Relaxed structures: Si0.34375Ge0.53125Sn0.125/Ge on Si0.34375Ge0.53125Sn0.125(001)

Each layer is strained to the substrate's lattice, and an alloy is one quasirandom cell.

Bulk Si0.34375Ge0.53125Sn0.125, strained in its (001) plane (17 Ge, 11 Si and 4 Sn atoms), relaxed in r2SCAN+rVV10:
32
Lattice="8.0398 0 0 0 8.0398 0 0 0 11.3491" pbc="T T T"
Si 4.043 4.066 0.702
Ge 8.014 4.059 0.656
Ge 4.058 8.005 0.734
Si 7.995 8.008 0.683
Ge 2.01 4.132 2.021
Ge 6.029 4.049 2.095
Ge 1.961 7.927 2.059
Ge 6.072 8.015 2.122
Sn 1.99 2.031 3.53
Ge 6.06 2.009 3.501
Si 1.957 6.004 3.524
Ge 6.075 6.031 3.518
Ge 4.019 5.972 4.824
Si 8.023 6.004 4.929
Ge 4.131 2.073 4.964
Ge 7.94 2.013 5.062
Ge 4.167 4.066 6.335
Si 7.905 4.074 6.307
Sn 4.034 7.996 6.445
Ge 8.005 7.961 6.415
Sn 1.979 4.129 7.729
Si 6.081 4.057 7.8
Si 1.9 7.909 7.847
Si 6.122 8.019 7.91
Ge 6.089 2.032 9.227
Ge 6.08 6.019 9.229
Sn 1.971 1.922 9.317
Si 1.961 6.111 9.327
Ge 4.029 6.025 10.619
Si 8.029 6.061 10.648
Ge 4.127 2.031 10.739
Si 7.94 1.987 10.767

Bulk Ge, strained in its (001) plane (Ge), relaxed in r2SCAN+rVV10:
{"group": "I4_1/amd", "origin": 2, "cell": {"a": 4.02, "c": 5.632}, "sites": [["Ge", "4a", 0, 0.25, 0.875]]}

A superlattice of the two layers (76 Ge, 15 Si and 5 Sn atoms), relaxed in r2SCAN:
96
Lattice="8.0398 0 0 0 8.0398 0 0 0 33.919" pbc="T T T"
Si 4.026 4.042 0.712
Ge 8.029 4.034 0.655
Si 0.004 8.014 0.686
Ge 4.012 8.009 0.71
Ge 2.007 4.136 2.039
Ge 6.03 4.01 2.081
Ge 1.967 7.912 2.091
Ge 6.068 8.037 2.068
Sn 1.991 2.029 3.54
Ge 6.058 1.993 3.507
Si 1.958 5.996 3.549
Ge 6.076 6.033 3.47
Ge 4.034 5.971 4.822
Si 8.01 6.004 4.921
Ge 4.131 2.066 4.973
Ge 7.939 2.008 5.065
Ge 4.172 4.065 6.338
Si 7.898 4.074 6.302
Ge 8.001 7.958 6.417
Sn 4.035 7.99 6.456
Sn 1.975 4.13 7.727
Si 6.084 4.055 7.801
Si 1.894 7.906 7.855
Si 6.126 8.019 7.919
Ge 6.095 2.036 9.232
Ge 6.086 6.013 9.229
Sn 1.964 1.923 9.328
Si 1.954 6.108 9.334
Ge 4.033 6.025 10.611
Ge 4.134 2.035 10.739
Si 8.023 6.056 10.663
Si 7.933 1.994 10.788
Si 4.045 4.074 12.045
Ge 8.011 4.065 12.045
Si 7.979 8.006 12.04
Ge 4.073 8.002 12.076
Ge 2.036 4.139 13.385
Ge 1.966 7.93 13.368
Ge 6.002 4.064 13.474
Ge 6.066 8.006 13.509
Sn 2.012 2.01 14.854
Ge 6.032 2.022 14.869
Si 1.98 6.038 14.855
Ge 6.056 6.026 14.941
Si 0.04 6.024 16.262
Ge 3.975 6.042 16.262
Ge 4.107 2.007 16.358
Ge 7.956 2.026 16.357
Ge 4.026 4.047 17.711
Ge 8.036 4.075 17.702
Ge 4.031 8.021 17.723
Ge 8.032 7.994 17.682
Ge 2.002 0.002 19.106
Ge 2.008 4.025 19.113
Ge 6.033 4.064 19.125
Ge 6.04 8.002 19.125
Ge 2.003 2.012 20.519
Ge 6.037 2.013 20.495
Ge 2.011 6.035 20.527
Ge 6.031 6.033 20.571
Ge 4.025 2.011 21.918
Ge 8.035 2.012 21.931
Ge 0.011 6.032 21.953
Ge 4.011 6.034 21.954
Ge 4.018 0.009 23.35
Ge 4.018 4.014 23.347
Ge 0.002 0.007 23.353
Ge 0.002 4.017 23.35
Ge 2.011 0.006 24.764
Ge 6.029 0.003 24.76
Ge 2.009 4.016 24.762
Ge 6.031 4.019 24.758
Ge 2.009 2.012 26.174
Ge 6.031 2.011 26.171
Ge 2.009 6.029 26.172
Ge 6.03 6.03 26.17
Ge 0.001 2.007 27.583
Ge 4.019 2.014 27.577
Ge 4.022 6.025 27.582
Ge 8.038 6.032 27.589
Ge 0 0.004 29.005
Ge 4.019 0.004 28.979
Ge 4.021 4.014 28.999
Ge 8.039 4.014 28.992
Ge 6.015 0.013 30.4
Ge 2.006 4.018 30.405
Ge 6.033 4.004 30.409
Ge 2.024 8.038 30.404
Ge 2.018 2.007 31.816
Ge 6.022 2.002 31.848
Ge 2.015 6.027 31.816
Ge 6.024 6.033 31.782
Ge 0.018 1.97 33.236
Ge 4.04 5.997 33.216
Ge 8.019 6.061 33.193
Ge 4.002 2.035 33.271
